Relaxed surfaces of Cu6Al3Zn (P3m1)

Miller indices refer to the conventional cell with roughly a = 4.0 Å, c = 9.9 Å. A slab's termination, or an adsorbate's site, needn't be the most stable one. Unless it was free, the lattice is the bulk crystal's, which may come from another functional.

A (01-12) slab (12 Al, 24 Cu and 4 Zn atoms), relaxed in r2SCAN with the first 16 atoms held:
40
Lattice="4.0492 0 0 0 12.1608 0 0 0 24.5463" pbc="T T F"
Al 0 4.757 10.349
Zn 2.025 10.846 10.343
Cu 2.025 6.081 10.845
Cu 0 12.113 10.88
Al 2.025 1.32 11.345
Al 0 7.418 11.332
Cu 0 2.777 11.747
Cu 2.025 8.866 11.741
Cu 0 5.331 12.806
Cu 2.025 11.42 12.8
Zn 0 0.708 13.208
Al 2.025 6.779 13.214
Cu 2.025 1.974 13.744
Cu 0 8.104 13.71
Al 0 3.342 14.21
Al 2.025 9.441 14.197
Al 2.025 2.894 7.827
Zn 0 9.004 7.849
Cu 0 4.298 7.894
Cu 2.025 10.392 7.917
Al 2.025 5.599 8.337
Al 0 11.678 8.362
Cu 2.025 0.713 8.878
Cu 0 6.786 8.884
Cu 0 2.135 9.302
Cu 2.025 8.196 9.298
Cu 2.025 3.475 10.28
Cu 0 9.564 10.261
Cu 2.025 4.556 14.03
Cu 0 10.699 14.199
Cu 0 5.892 15.246
Cu 2.025 11.942 15.285
Cu 0 1.237 15.605
Cu 2.025 7.332 15.658
Al 0 8.496 16.227
Zn 2.025 2.315 16.356
Al 2.025 4.996 16.518
Cu 0 3.638 16.676
Cu 2.025 9.788 16.684
Al 0 11.2 16.674

A (01-13) slab (15 Al, 30 Cu and 5 Zn atoms), relaxed in r2SCAN with the first 20 atoms held:
50
Lattice="4.0492 0 0 -2.0246 14.4696 0 0 0 25.646" pbc="T T F"
Cu 0 14.13 10.674
Zn 0 1.162 10.787
Cu 2.025 2.509 11.063
Al 0 3.942 11.248
Cu 2.025 5.45 11.353
Cu 2.025 8.163 11.885
Al 0 9.663 11.999
Cu 2.025 11.06 12.223
Al 0 12.467 12.435
Cu 2.025 13.967 12.549
Cu 0 2.21 13.082
Zn 2.025 3.711 13.195
Cu 0 5.059 13.47
Al 2.025 6.491 13.655
Cu 0 8 13.761
Cu 0 10.713 14.293
Al 2.025 12.213 14.407
Cu 0 13.609 14.63
Al 0 0.547 14.843
Cu 2.025 2.047 14.957
Cu 2.022 6.09 7.299
Al -0.002 7.401 7.399
Al -0.002 4.709 7.546
Cu 2.023 8.69 7.81
Cu -0.004 0.146 8.529
Zn -0.004 13.199 8.47
Al 2.021 1.514 8.673
Cu -0.004 2.788 8.959
Cu 2.022 4.296 9.103
Cu -0.001 8.746 9.499
Al 2.023 7.17 9.621
Cu -0.001 5.888 9.787
Al 2.024 10.065 9.919
Cu -0.001 11.371 10.173
Cu 2.024 12.743 10.238
Cu 2.025 9.307 14.329
Cu -0.001 3.365 15.507
Cu 2.024 4.764 15.483
Zn 0 6.107 15.729
Al 0 8.992 15.971
Cu 2.024 7.434 16.175
Cu 0 11.946 16.473
Cu 2.026 13.317 16.71
Al 2.025 10.703 16.9
Al 2.026 0.164 16.972
Cu 0.003 1.514 17.19
Al 2.028 2.95 17.189
Cu 0.001 7.461 17.815
Cu 0 9.964 18.188
Zn 2.025 8.586 18.553
